Relaxed surfaces of Al2Ni2O7 (C2/m)

Miller indices refer to the conventional cell with roughly a = 11.8 Å, b = 2.8 Å, c = 14.8 Å, beta = 92.0°. A slab's termination, or an adsorbate's site, needn't be the most stable one. Unless it was free, the lattice is the bulk crystal's, which may come from another functional.

A (100) slab (8 Al, 8 Ni and 28 O atoms), relaxed in r2SCAN with the first 16 atoms held:
44
Lattice="2.8459 0 0 0 14.562 0 0 0 26.3174" pbc="T T F"
O 1.423 4.48 10.776
Al 1.423 1.149 11.031
O 0 6.846 11.098
O 0 14.411 11.285
O 1.423 9.208 11.418
O 0 11.461 11.805
Al 0 13.097 12.502
O 1.423 1.646 12.847
O 1.423 13.292 13.471
Al 0 1.841 13.815
O 0 3.476 14.512
O 1.423 5.729 14.9
O 0 0.527 15.033
O 0 8.092 15.22
Al 1.423 13.789 15.286
O 1.423 10.457 15.541
O 0 1.394 6.978
Al 1.423 1.615 7.808
O 1.423 3.229 8.678
O 0 5.515 9.044
O 1.423 0.277 9.151
O 1.423 7.898 9.363
Al 0 13.676 9.552
Ni 0 3.786 9.746
O 0 10.257 9.672
O 1.423 12.539 9.752
Ni 1.423 6.171 10.066
Ni 0 8.543 10.39
O 0 2.169 10.601
Ni 1.423 10.917 10.685
Ni 1.423 4.02 15.632
O 0 12.769 15.716
Ni 0 6.394 15.928
Ni 1.423 8.766 16.252
O 1.423 2.398 16.565
O 0 4.68 16.646
Ni 0 11.151 16.571
Al 0 1.262 16.765
O 1.423 7.039 16.955
O 1.423 0.098 17.166
O 0 9.423 17.274
O 1.423 11.709 17.64
Al 1.423 13.322 18.51
O 0 13.543 19.339

A (401) slab (16 Al, 16 Ni and 56 O atoms), relaxed in r2SCAN:
88
Lattice="2.8459 0 0 -1.423 29.8911 0 0 0 26.576" pbc="T T F"
O 0 1.255 6.956
O 0 16.976 7.343
Al 1.423 1.67 7.709
O 0 10.517 7.798
O 1.423 8.128 7.929
O 0 5.719 8.087
O 1.423 3.42 8.225
Al 1.423 16.321 8.182
Ni 1.423 11.36 8.666
O 0 15.104 8.667
Ni 0 8.955 8.817
Ni 1.423 6.572 8.954
Ni 0 4.191 9.15
O 1.423 0.726 9.34
O 0 12.352 9.3
O 1.423 9.787 9.709
O 0 7.42 9.835
O 1.423 17.181 9.854
Al 1.423 29.521 9.93
O 1.423 5.069 10.009
Al 0 13.994 9.999
O 0 28.406 10.195
O 0 2.838 10.38
O 1.423 26.136 10.615
Al 0 17.447 10.788
O 0 23.774 10.909
Al 1.423 1.93 10.967
O 1.423 14.241 10.974
O 0 19.177 11.226
O 1.423 21.426 11.153
Ni 0 27.029 11.435
O 0 0.632 11.52
Ni 1.423 24.654 11.739
Ni 0 22.277 12.006
O 0 16.328 12.194
Ni 1.423 19.889 12.193
O 1.423 27.819 12.373
O 0 25.551 12.563
O 1.423 2.707 12.692
Al 1.423 15.086 12.654
O 1.423 23.169 12.847
Al 1.423 29.475 12.981
O 0 20.753 13.069
O 0 14.14 13.308
O 1.423 18.415 13.268
O 1.423 11.801 13.507
Al 0 3.08 13.595
O 0 9.386 13.729
Al 0 17.469 13.922
O 0 29.847 13.884
O 1.423 7.003 14.013
O 0 4.735 14.203
Ni 0 12.665 14.383
O 1.423 16.226 14.382
Ni 1.423 10.278 14.57
Ni 0 7.9 14.837
O 0 2.031 15.056
Ni 1.423 5.525 15.141
O 0 11.128 15.423
O 1.423 13.378 15.35
Al 1.423 0.733 15.609
O 0 18.313 15.602
O 1.423 8.781 15.668
Al 1.423 15.107 15.788
O 0 6.418 15.961
O 1.423 29.716 16.196
O 1.423 4.148 16.381
Al 0 3.033 16.646
Al 1.423 18.56 16.577
O 0 27.485 16.567
O 0 15.373 16.722
O 1.423 25.134 16.741
O 0 22.767 16.867
O 1.423 1.938 17.236
O 1.423 20.202 17.276
Ni 1.423 28.364 17.426
Ni 0 25.983 17.622
Ni 1.423 23.6 17.759
O 1.423 17.45 17.909
Ni 0 21.194 17.91
Al 0 16.233 18.394
O 0 29.134 18.351
O 1.423 26.836 18.489
O 0 24.426 18.647
O 1.423 22.037 18.778
Al 1.423 0.994 18.867
O 1.423 15.578 19.233
O 0 1.408 19.62

A (201) slab (8 Al, 8 Ni and 28 O atoms), relaxed in r2SCAN with the first 16 atoms held:
44
Lattice="2.8459 0 0 -1.423 15.8699 0 0 0 25.6503" pbc="T T F"
O 0 7.741 10.565
Ni 1.423 2.12 11.001
O 0 12.294 10.966
O 1.423 5.427 11.14
O 0 3.11 11.714
O 1.423 14.541 11.755
O 1.423 0.907 12.364
Al 0 13.426 12.47
Al 0 0.108 13.18
O 1.423 12.627 13.286
O 0 10.424 13.936
O 0 14.863 13.895
O 1.423 8.107 14.511
Ni 1.423 11.414 14.649
O 0 1.24 14.684
O 0 5.793 15.085
O 1.423 14.231 6.85
Al 0 13.747 7.793
O 1.423 8.063 8.535
O 1.423 12.651 8.509
O 0 5.77 9.137
Ni 0 9.057 9.223
O 0 14.888 9.282
O 1.423 3.46 9.711
O 1.423 10.131 9.681
Ni 1.423 6.748 9.851
Al 1.423 11.869 10.057
Al 1.423 15.335 10.14
O 0 1.243 10.189
Ni 0 4.435 10.426
Ni 0 9.099 15.225
O 0 12.292 15.461
Al 0 14.069 15.51
Al 1.423 1.665 15.593
Ni 1.423 6.786 15.799
O 1.423 10.074 15.939
O 1.423 3.403 15.969
Ni 0 4.477 16.428
O 1.423 14.516 16.369
O 0 7.764 16.513
O 1.423 0.883 17.141
O 1.423 5.471 17.115
Al 1.423 15.657 17.857
O 0 15.173 18.801
